Relaxed structures: P63mc BeO(0001)A on Cmc21 Mg2PN3(100)

8 cells of BeO(0001)A on 2 of Mg2PN3(100), with [11-20] along [010]; the film is strained by +4.8% and +0.6% in the plane and −0.8% along its normal. The learned potential PET-MAD placed the film on the substrate, for up to three pairs of terminations. DFT then relaxed up to 6 Å on each side of the interface, with the rest of the substrate held and the rest of the film rigid, and the same atoms of each slab alone.

The interface (72 Be, 32 Mg, 48 N, 72 O and 16 P atoms), relaxed in r2SCAN+rVV10:
240
Lattice="0 5.6369 0 -9.3732 0 0 0 0 51.2" pbc="T T F"
Mg -6.992 1.897 6.834
Mg -2.306 1.897 6.834
Mg -9.336 3.744 6.835
Mg -4.649 3.744 6.835
N -4.902 1.73 6.938
N -0.215 1.73 6.938
N -7.245 3.909 6.939
N -2.558 3.909 6.939
N -7.603 0.615 8.329
N -2.916 0.615 8.329
P -9.27 0.933 8.305
P -4.583 0.933 8.305
P -6.926 4.706 8.306
P -2.24 4.706 8.306
N -5.26 5.025 8.329
N -0.573 5.025 8.329
N -4.918 1.713 9.694
N -0.231 1.713 9.694
N -7.262 3.925 9.694
N -2.575 3.925 9.694
Mg -7.039 1.876 9.922
Mg -2.352 1.876 9.922
Mg -4.696 3.761 9.92
Mg -0.009 3.761 9.92
Mg -4.694 0.936 11.596
Mg -0.007 0.936 11.596
Mg -7.037 4.701 11.596
Mg -2.35 4.701 11.596
N -7.266 1.11 11.818
N -2.58 1.11 11.818
N -4.923 4.527 11.818
N -0.237 4.527 11.818
P -6.929 1.905 13.181
P -2.243 1.905 13.181
N -5.267 2.199 13.181
N -0.58 2.199 13.181
N -7.61 3.438 13.181
N -2.923 3.438 13.181
P -9.273 3.732 13.181
P -4.586 3.732 13.181
N -7.266 1.11 14.544
N -2.58 1.11 14.544
N -4.923 4.527 14.544
N -0.237 4.527 14.544
Mg -4.694 0.936 14.767
Mg -0.007 0.936 14.767
Mg -7.037 4.701 14.767
Mg -2.35 4.701 14.767
Mg -7.037 1.882 16.445
Mg -2.35 1.882 16.445
Mg -4.694 3.755 16.445
Mg -0.007 3.755 16.445
N -4.923 1.709 16.668
N -0.237 1.709 16.668
N -7.266 3.928 16.668
N -2.58 3.928 16.668
N -7.61 0.62 18.031
N -2.923 0.62 18.031
P -9.273 0.913 18.031
P -4.586 0.913 18.031
P -6.929 4.724 18.031
P -2.243 4.724 18.031
N -5.267 5.017 18.031
N -0.58 5.017 18.031
N -4.923 1.709 19.394
N -0.237 1.709 19.394
N -7.266 3.928 19.394
N -2.58 3.928 19.394
Mg -9.355 3.734 19.548
Mg -7.009 1.89 19.628
Mg -4.723 3.778 19.643
Mg -2.406 1.872 19.661
Mg -2.27 4.746 21.194
Mg -9.303 0.98 21.281
Mg -7.104 4.727 21.315
N -0.159 4.576 21.371
Mg -4.799 0.969 21.457
N -5.055 4.548 21.541
N -2.664 1.058 21.608
N -7.202 1.196 21.596
N -0.602 2.274 22.737
N -2.943 3.494 22.684
P -9.328 3.805 22.775
P -2.256 2.004 22.851
P -4.602 3.813 22.888
P -6.947 1.983 23.003
N -7.66 3.515 22.955
N -5.302 2.298 23.136
N -0.395 4.672 24.046
Mg -2.517 4.986 24.113
N -7.46 1.181 24.317
N -2.457 1.369 24.321
N -4.598 4.58 24.303
Mg -0.222 1.037 24.423
Mg -7.682 4.813 24.536
Mg -4.532 2.525 25.278
Be -4.69 5.203 25.843
Be -6.952 1.155 25.914
Be -2.238 1.336 25.953
O -5.372 1.03 26.381
O -0.663 1.334 26.452
Be -9.268 2.684 26.495
O -7.569 5.329 26.529
O -2.959 5.369 26.485
O -7.683 2.592 26.636
O -2.962 2.623 26.6
O -5.353 3.942 26.646
Be -2.181 3.974 26.589
O -0.677 3.942 26.713
Be -6.869 3.963 26.808
Be -5.344 1.124 28.029
Be -0.689 1.127 28.089
Be -7.75 5.468 28.119
Be -3.04 2.525 28.182
Be -5.225 3.948 28.206
Be -3.031 5.438 28.15
Be -7.689 2.499 28.273
Be -0.637 4.025 28.252
O -6.914 1.142 28.699
O -2.235 1.151 28.692
O -9.259 2.548 28.727
O -4.58 2.526 28.715
O -6.925 3.962 28.667
O -2.259 3.998 28.708
O -9.267 5.423 28.714
O -4.569 5.391 28.699
Be -6.906 1.154 30.339
Be -2.22 1.154 30.339
Be -9.25 2.564 30.339
Be -4.563 2.564 30.339
Be -6.906 3.973 30.339
Be -2.22 3.973 30.339
Be -9.25 5.382 30.339
Be -4.563 5.382 30.339
O -5.331 1.155 30.855
O -0.644 1.155 30.855
O -7.674 2.564 30.855
O -2.987 2.564 30.855
O -5.331 3.973 30.855
O -0.644 3.973 30.855
O -7.674 5.382 30.855
O -2.987 5.382 30.855
Be -5.345 1.155 32.504
Be -0.658 1.155 32.504
Be -7.688 2.564 32.504
Be -3.001 2.564 32.504
Be -5.345 3.974 32.504
Be -0.658 3.974 32.504
Be -7.688 5.383 32.504
Be -3.001 5.383 32.504
O -6.92 1.155 33.021
O -2.234 1.155 33.021
O -9.264 2.564 33.021
O -4.577 2.564 33.021
O -6.92 3.973 33.021
O -2.234 3.973 33.021
O -9.264 5.382 33.021
O -4.577 5.382 33.021
Be -6.906 1.154 34.669
Be -2.22 1.154 34.669
Be -9.25 2.564 34.669
Be -4.563 2.564 34.669
Be -6.906 3.973 34.669
Be -2.22 3.973 34.669
Be -9.25 5.382 34.669
Be -4.563 5.382 34.669
O -5.331 1.155 35.185
O -0.644 1.155 35.185
O -7.674 2.564 35.185
O -2.987 2.564 35.185
O -5.331 3.973 35.185
O -0.644 3.973 35.185
O -7.674 5.382 35.185
O -2.987 5.382 35.185
Be -5.345 1.155 36.834
Be -0.658 1.155 36.834
Be -7.688 2.564 36.834
Be -3.001 2.564 36.834
Be -5.345 3.974 36.834
Be -0.658 3.974 36.834
Be -7.688 5.383 36.834
Be -3.001 5.383 36.834
O -6.92 1.155 37.351
O -2.234 1.155 37.351
O -9.264 2.564 37.351
O -4.577 2.564 37.351
O -6.92 3.973 37.351
O -2.234 3.973 37.351
O -9.264 5.382 37.351
O -4.577 5.382 37.351
Be -6.906 1.154 38.999
Be -2.22 1.154 38.999
Be -9.25 2.564 38.999
Be -4.563 2.564 38.999
Be -6.906 3.973 38.999
Be -2.22 3.973 38.999
Be -9.25 5.382 38.999
Be -4.563 5.382 38.999
O -5.331 1.155 39.515
O -0.644 1.155 39.515
O -7.674 2.564 39.515
O -2.987 2.564 39.515
O -5.331 3.973 39.515
O -0.644 3.973 39.515
O -7.674 5.382 39.515
O -2.987 5.382 39.515
Be -3.001 2.566 41.129
Be -7.687 5.385 41.129
Be -5.344 1.155 41.162
Be -0.659 1.156 41.162
Be -7.694 2.565 41.166
Be -5.345 3.975 41.162
Be -0.658 3.974 41.162
Be -3.007 5.383 41.166
O -6.922 1.159 41.645
O -2.237 1.153 41.643
O -4.576 2.565 41.642
O -6.923 3.972 41.643
O -2.236 3.977 41.645
O -9.263 5.383 41.642
O -9.269 2.564 41.774
O -4.582 5.382 41.774
Be -4.439 2.563 43.249
Be -9.126 5.382 43.249
Be -6.954 1.05 43.258
Be -2.269 1.266 43.257
Be -2.267 3.868 43.258
Be -6.956 4.084 43.257
Be -9.245 2.561 43.491
Be -4.559 5.38 43.491
O -2.97 2.568 43.723
O -7.657 5.387 43.723
O -0.705 1.041 43.886
O -5.391 1.274 43.888
O -7.601 2.569 43.885
O -5.391 3.86 43.886
O -0.705 4.092 43.888
O -2.914 5.387 43.885
Be -6.133 2.567 44.414
Be -1.446 5.386 44.414

The strained slab of P63mc BeO(0001)A alone (72 Be and 72 O atoms), relaxed in r2SCAN+rVV10:
144
Lattice="0 5.6369 0 -9.3732 0 0 0 0 32" pbc="T T F"
Be -6.957 1.106 6.98
Be -2.27 1.21 6.98
Be -9.364 2.567 6.986
Be -2.27 3.924 6.98
Be -6.957 4.029 6.98
Be -4.677 5.386 6.986
O -7.736 2.568 7.123
O -3.05 5.385 7.123
O -5.437 1.067 7.155
O -0.751 1.248 7.155
O -2.981 2.567 7.152
O -0.75 3.885 7.155
O -5.437 4.067 7.155
O -7.668 5.386 7.152
Be -0.702 1.123 8.743
Be -5.389 1.193 8.744
Be -3.111 2.567 8.737
Be -5.389 3.942 8.744
Be -0.702 4.011 8.744
Be -7.798 5.386 8.738
Be -7.747 2.567 8.848
Be -3.06 5.386 8.848
O -2.304 1.144 9.304
O -6.99 1.172 9.304
O -9.312 2.567 9.311
O -4.644 2.567 9.316
O -6.99 3.963 9.304
O -2.303 3.99 9.304
O -9.331 5.386 9.316
O -4.625 5.386 9.311
Be -6.968 1.159 10.944
Be -2.281 1.159 10.944
Be -9.311 2.568 10.944
Be -4.625 2.568 10.944
Be -6.968 3.977 10.944
Be -2.281 3.977 10.944
Be -9.311 5.386 10.944
Be -4.625 5.386 10.944
O -5.392 1.159 11.461
O -0.706 1.159 11.461
O -7.736 2.568 11.461
O -3.049 2.568 11.461
O -5.392 3.978 11.461
O -0.706 3.978 11.461
O -7.736 5.387 11.461
O -3.049 5.387 11.461
Be -5.406 1.159 13.109
Be -0.72 1.159 13.109
Be -7.749 2.568 13.109
Be -3.063 2.568 13.109
Be -5.406 3.978 13.109
Be -0.72 3.978 13.109
Be -7.749 5.387 13.109
Be -3.063 5.387 13.109
O -6.982 1.159 13.626
O -2.295 1.159 13.626
O -9.325 2.568 13.626
O -4.638 2.568 13.626
O -6.982 3.977 13.626
O -2.295 3.977 13.626
O -9.325 5.387 13.626
O -4.638 5.387 13.626
Be -6.968 1.159 15.274
Be -2.281 1.159 15.274
Be -9.311 2.568 15.274
Be -4.625 2.568 15.274
Be -6.968 3.977 15.274
Be -2.281 3.977 15.274
Be -9.311 5.386 15.274
Be -4.625 5.386 15.274
O -5.392 1.159 15.791
O -0.706 1.159 15.791
O -7.736 2.568 15.791
O -3.049 2.568 15.791
O -5.392 3.978 15.791
O -0.706 3.978 15.791
O -7.736 5.387 15.791
O -3.049 5.387 15.791
Be -5.406 1.159 17.439
Be -0.72 1.159 17.439
Be -7.749 2.568 17.439
Be -3.063 2.568 17.439
Be -5.406 3.978 17.439
Be -0.72 3.978 17.439
Be -7.749 5.387 17.439
Be -3.063 5.387 17.439
O -6.982 1.159 17.956
O -2.295 1.159 17.956
O -9.325 2.568 17.956
O -4.638 2.568 17.956
O -6.982 3.977 17.956
O -2.295 3.977 17.956
O -9.325 5.387 17.956
O -4.638 5.387 17.956
Be -6.968 1.159 19.604
Be -2.281 1.159 19.604
Be -9.311 2.568 19.604
Be -4.625 2.568 19.604
Be -6.968 3.977 19.604
Be -2.281 3.977 19.604
Be -9.311 5.386 19.604
Be -4.625 5.386 19.604
O -5.392 1.159 20.12
O -0.706 1.159 20.12
O -7.736 2.568 20.12
O -3.049 2.568 20.12
O -5.392 3.978 20.12
O -0.706 3.978 20.12
O -7.736 5.387 20.12
O -3.049 5.387 20.12
Be -3.062 2.57 21.735
Be -7.749 5.389 21.735
Be -5.406 1.16 21.767
Be -0.72 1.161 21.767
Be -7.755 2.569 21.771
Be -5.407 3.979 21.767
Be -0.719 3.978 21.767
Be -3.069 5.388 21.771
O -6.984 1.163 22.25
O -2.299 1.158 22.248
O -4.638 2.569 22.247
O -6.985 3.976 22.248
O -2.297 3.982 22.25
O -9.325 5.387 22.247
O -9.33 2.568 22.379
O -4.644 5.387 22.379
Be -7.015 1.054 23.863
Be -2.331 1.27 23.862
Be -4.501 2.568 23.855
Be -2.329 3.872 23.863
Be -7.018 4.088 23.862
Be -9.187 5.386 23.855
Be -9.307 2.565 24.096
Be -4.62 5.384 24.096
O -3.032 2.572 24.328
O -7.719 5.391 24.328
O -0.766 1.046 24.491
O -5.453 1.278 24.493
O -7.662 2.573 24.49
O -5.453 3.864 24.491
O -0.766 4.096 24.493
O -2.976 5.391 24.49
Be -6.194 2.571 25.019
Be -1.508 5.39 25.019

The interface (72 Be, 32 Mg, 48 N, 72 O and 16 P atoms), relaxed in r2SCAN+rVV10:
240
Lattice="0 5.6369 0 -9.3732 0 0 0 0 51.84" pbc="T T F"
Mg -6.992 1.897 6.602
Mg -2.306 1.897 6.602
Mg -9.336 3.744 6.603
Mg -4.649 3.744 6.603
N -4.902 1.73 6.706
N -0.215 1.73 6.706
N -7.245 3.909 6.707
N -2.558 3.909 6.707
N -7.603 0.615 8.097
N -2.916 0.615 8.097
P -9.27 0.933 8.072
P -4.583 0.933 8.072
P -6.926 4.706 8.074
P -2.24 4.706 8.074
N -5.26 5.025 8.097
N -0.573 5.025 8.097
N -4.918 1.713 9.462
N -0.231 1.713 9.462
N -7.262 3.925 9.462
N -2.575 3.925 9.462
Mg -7.039 1.876 9.69
Mg -2.352 1.876 9.69
Mg -4.696 3.761 9.688
Mg -0.009 3.761 9.688
Mg -4.694 0.936 11.364
Mg -0.007 0.936 11.364
Mg -7.037 4.701 11.364
Mg -2.35 4.701 11.364
N -7.266 1.11 11.586
N -2.58 1.11 11.586
N -4.923 4.527 11.586
N -0.237 4.527 11.586
P -6.929 1.905 12.949
P -2.243 1.905 12.949
N -5.267 2.199 12.949
N -0.58 2.199 12.949
N -7.61 3.438 12.949
N -2.923 3.438 12.949
P -9.273 3.732 12.949
P -4.586 3.732 12.949
N -7.266 1.11 14.312
N -2.58 1.11 14.312
N -4.923 4.527 14.312
N -0.237 4.527 14.312
Mg -4.694 0.936 14.535
Mg -0.007 0.936 14.535
Mg -7.037 4.701 14.535
Mg -2.35 4.701 14.535
Mg -7.037 1.882 16.213
Mg -2.35 1.882 16.213
Mg -4.694 3.755 16.213
Mg -0.007 3.755 16.213
N -4.923 1.709 16.436
N -0.237 1.709 16.436
N -7.266 3.928 16.436
N -2.58 3.928 16.436
N -7.61 0.62 17.799
N -2.923 0.62 17.799
P -9.273 0.913 17.799
P -4.586 0.913 17.799
P -6.929 4.724 17.799
P -2.243 4.724 17.799
N -5.267 5.017 17.799
N -0.58 5.017 17.799
N -4.923 1.709 19.162
N -0.237 1.709 19.162
N -7.266 3.928 19.162
N -2.58 3.928 19.162
Mg -7.029 1.883 19.396
Mg -2.369 1.879 19.399
Mg -4.676 3.748 19.379
Mg -0.035 3.771 19.409
Mg -9.328 0.954 21.045
Mg -6.966 4.694 21.028
Mg -4.748 0.956 21.111
Mg -2.421 4.726 21.096
N -7.197 1.086 21.336
N -2.648 1.157 21.305
N -4.872 4.489 21.29
N -0.28 4.596 21.308
N -0.574 2.253 22.553
N -7.592 3.454 22.553
P -9.243 3.766 22.636
P -6.936 1.919 22.727
P -2.23 1.936 22.659
P -4.605 3.747 22.724
N -5.262 2.188 22.763
N -2.926 3.466 22.753
N -2.404 1.103 24.039
N -5.032 4.592 24.02
Mg -0.1 0.96 24.081
N -7.414 1.2 24.091
N -0.091 4.527 24.059
Mg -7.105 4.816 24.05
Mg -2.186 4.697 24.25
Mg -4.539 0.926 24.282
O -2.416 4.775 26.202
O -4.745 0.757 26.255
Be -3.792 5.263 26.776
Be -2.013 3.674 27.221
Be -5.961 0.444 27.309
Be -1.69 0.258 27.41
Be -4.055 1.726 27.469
Be -8.647 1.705 27.623
Be -8.648 4.583 27.681
O -7.845 0.336 27.802
O -0.789 1.581 27.79
Be -6.286 3.24 27.762
O -3.208 3.008 27.902
O -7.899 3.163 27.864
O -5.615 4.615 27.913
O -0.814 4.545 27.965
O -3.17 0.437 28.052
O -5.617 1.868 28.082
Be -7.816 0.354 29.549
Be -0.89 1.727 29.464
Be -3.195 3.133 29.494
Be -5.478 4.626 29.536
Be -3.192 0.342 29.609
Be -7.877 3.163 29.633
Be -0.871 4.549 29.595
Be -5.526 1.778 29.663
O -8.627 1.75 30.037
O -1.594 0.335 30.105
O -6.293 0.359 30.107
O -3.965 1.759 30.136
O -1.6 3.14 30.072
O -6.317 3.2 30.107
O -8.62 4.579 30.061
O -3.948 4.566 30.094
Be -6.308 0.347 31.734
Be -1.622 0.347 31.734
Be -8.652 1.756 31.734
Be -3.965 1.756 31.734
Be -6.308 3.166 31.734
Be -1.622 3.166 31.734
Be -8.652 4.575 31.734
Be -3.965 4.575 31.734
O -7.884 0.347 32.251
O -3.197 0.347 32.251
O -5.541 1.757 32.251
O -0.854 1.757 32.251
O -7.884 3.166 32.251
O -3.197 3.166 32.251
O -5.541 4.575 32.251
O -0.854 4.575 32.251
Be -7.87 0.348 33.899
Be -3.184 0.348 33.899
Be -5.527 1.757 33.899
Be -0.84 1.757 33.899
Be -7.87 3.166 33.899
Be -3.184 3.166 33.899
Be -5.527 4.575 33.899
Be -0.84 4.575 33.899
O -6.295 0.347 34.416
O -1.608 0.347 34.416
O -8.638 1.757 34.416
O -3.951 1.757 34.416
O -6.295 3.166 34.416
O -1.608 3.166 34.416
O -8.638 4.575 34.416
O -3.951 4.575 34.416
Be -6.308 0.347 36.064
Be -1.622 0.347 36.064
Be -8.652 1.756 36.064
Be -3.965 1.756 36.064
Be -6.308 3.166 36.064
Be -1.622 3.166 36.064
Be -8.652 4.575 36.064
Be -3.965 4.575 36.064
O -7.884 0.347 36.581
O -3.197 0.347 36.581
O -5.541 1.757 36.581
O -0.854 1.757 36.581
O -7.884 3.166 36.581
O -3.197 3.166 36.581
O -5.541 4.575 36.581
O -0.854 4.575 36.581
Be -7.87 0.348 38.229
Be -3.184 0.348 38.229
Be -5.527 1.757 38.229
Be -0.84 1.757 38.229
Be -7.87 3.166 38.229
Be -3.184 3.166 38.229
Be -5.527 4.575 38.229
Be -0.84 4.575 38.229
O -6.295 0.347 38.746
O -1.608 0.347 38.746
O -8.638 1.757 38.746
O -3.951 1.757 38.746
O -6.295 3.166 38.746
O -1.608 3.166 38.746
O -8.638 4.575 38.746
O -3.951 4.575 38.746
Be -6.308 0.347 40.394
Be -1.622 0.347 40.394
Be -8.652 1.756 40.394
Be -3.965 1.756 40.394
Be -6.308 3.166 40.394
Be -1.622 3.166 40.394
Be -8.652 4.575 40.394
Be -3.965 4.575 40.394
O -7.884 0.347 40.91
O -3.197 0.347 40.91
O -5.541 1.757 40.91
O -0.854 1.757 40.91
O -7.884 3.166 40.91
O -3.197 3.166 40.91
O -5.541 4.575 40.91
O -0.854 4.575 40.91
Be -7.887 0.314 42.545
Be -3.199 0.383 42.545
Be -5.488 1.758 42.541
Be -0.841 1.757 42.547
Be -3.2 3.132 42.545
Be -7.886 3.201 42.545
Be -5.527 4.576 42.547
Be -0.801 4.576 42.541
O -3.946 1.757 43.033
O -8.633 4.575 43.033
O -6.284 0.329 43.083
O -1.597 0.367 43.084
O -8.656 1.758 43.084
O -1.597 3.147 43.083
O -6.283 3.185 43.084
O -3.969 4.576 43.084
Be -6.458 0.624 44.648
Be -1.771 3.442 44.648
Be -1.769 0.073 44.651
Be -8.368 1.758 44.662
Be -6.455 2.891 44.651
Be -3.682 4.577 44.662
Be -3.964 1.758 44.761
Be -8.65 4.577 44.761
O -3.205 0.337 45.146
O -7.893 0.361 45.145
O -5.545 1.756 45.146
O -7.892 3.155 45.146
O -3.206 3.179 45.145
O -0.858 4.575 45.146

The strained slab of P63mc BeO(0001)A alone (72 Be and 72 O atoms), relaxed in r2SCAN+rVV10:
144
Lattice="0 5.6369 0 -9.3732 0 0 0 0 33.6" pbc="T T F"
O -4.681 0.793 7.334
O -2.159 5.005 7.285
Be -3.514 5.548 7.683
Be -1.992 3.867 8.332
Be -5.731 0.438 8.437
Be -1.582 0.342 8.566
Be -4.007 1.821 8.586
Be -8.624 1.743 8.878
O -7.869 0.38 9.035
O -0.753 1.656 8.993
O -3.161 3.119 8.99
Be -6.266 3.272 8.968
Be -8.615 4.633 8.953
O -7.873 3.194 9.054
O -5.647 4.648 9.107
O -3.104 0.538 9.164
O -5.56 1.898 9.217
O -0.78 4.596 9.168
Be -0.873 1.785 10.63
Be -3.161 3.207 10.604
Be -7.779 0.405 10.707
Be -3.157 0.404 10.722
Be -5.454 4.681 10.689
Be -5.482 1.815 10.805
Be -7.845 3.202 10.812
Be -0.852 4.599 10.77
O -8.597 1.803 11.219
O -1.58 3.194 11.238
O -8.586 4.62 11.235
O -3.916 4.628 11.238
O -6.258 0.414 11.277
O -1.569 0.388 11.271
O -3.925 1.82 11.277
O -6.282 3.234 11.266
Be -6.277 0.4 12.888
Be -1.59 0.4 12.888
Be -8.62 1.809 12.888
Be -3.933 1.809 12.888
Be -6.277 3.218 12.888
Be -1.59 3.218 12.888
Be -8.62 4.627 12.888
Be -3.933 4.627 12.888
O -7.852 0.4 13.405
O -3.166 0.4 13.405
O -5.509 1.809 13.405
O -0.822 1.809 13.405
O -7.852 3.219 13.405
O -3.166 3.219 13.405
O -5.509 4.628 13.405
O -0.822 4.628 13.405
Be -7.838 0.4 15.053
Be -3.152 0.4 15.053
Be -5.495 1.81 15.053
Be -0.808 1.81 15.053
Be -7.838 3.219 15.053
Be -3.152 3.219 15.053
Be -5.495 4.628 15.053
Be -0.808 4.628 15.053
O -6.263 0.4 15.57
O -1.576 0.4 15.57
O -8.606 1.809 15.57
O -3.919 1.809 15.57
O -6.263 3.218 15.57
O -1.576 3.218 15.57
O -8.606 4.628 15.57
O -3.919 4.628 15.57
Be -6.277 0.4 17.218
Be -1.59 0.4 17.218
Be -8.62 1.809 17.218
Be -3.933 1.809 17.218
Be -6.277 3.218 17.218
Be -1.59 3.218 17.218
Be -8.62 4.627 17.218
Be -3.933 4.627 17.218
O -7.852 0.4 17.735
O -3.166 0.4 17.735
O -5.509 1.809 17.735
O -0.822 1.809 17.735
O -7.852 3.219 17.735
O -3.166 3.219 17.735
O -5.509 4.628 17.735
O -0.822 4.628 17.735
Be -7.838 0.4 19.383
Be -3.152 0.4 19.383
Be -5.495 1.81 19.383
Be -0.808 1.81 19.383
Be -7.838 3.219 19.383
Be -3.152 3.219 19.383
Be -5.495 4.628 19.383
Be -0.808 4.628 19.383
O -6.263 0.4 19.9
O -1.576 0.4 19.9
O -8.606 1.809 19.9
O -3.919 1.809 19.9
O -6.263 3.218 19.9
O -1.576 3.218 19.9
O -8.606 4.628 19.9
O -3.919 4.628 19.9
Be -6.277 0.4 21.548
Be -1.59 0.4 21.548
Be -8.62 1.809 21.548
Be -3.933 1.809 21.548
Be -6.277 3.218 21.548
Be -1.59 3.218 21.548
Be -8.62 4.627 21.548
Be -3.933 4.627 21.548
O -7.852 0.4 22.065
O -3.166 0.4 22.065
O -5.509 1.809 22.065
O -0.822 1.809 22.065
O -7.852 3.219 22.065
O -3.166 3.219 22.065
O -5.509 4.628 22.065
O -0.822 4.628 22.065
Be -7.855 0.367 23.699
Be -3.167 0.435 23.699
Be -5.456 1.81 23.695
Be -0.809 1.81 23.701
Be -3.168 3.185 23.699
Be -7.854 3.254 23.699
Be -5.495 4.628 23.701
Be -0.769 4.629 23.695
O -6.252 0.381 24.237
O -1.565 0.419 24.238
O -8.624 1.81 24.238
O -3.914 1.809 24.187
O -6.251 3.238 24.238
O -1.565 3.2 24.237
O -8.601 4.628 24.187
O -3.937 4.629 24.238
Be -1.737 0.125 25.805
Be -6.426 0.676 25.802
Be -8.336 1.811 25.816
Be -6.423 2.944 25.805
Be -1.739 3.495 25.802
Be -3.65 4.629 25.816
Be -3.932 1.811 25.916
Be -8.618 4.629 25.916
O -7.861 0.413 26.3
O -3.173 0.389 26.3
O -5.513 1.809 26.3
O -7.86 3.208 26.3
O -3.175 3.232 26.3
O -0.826 4.627 26.3
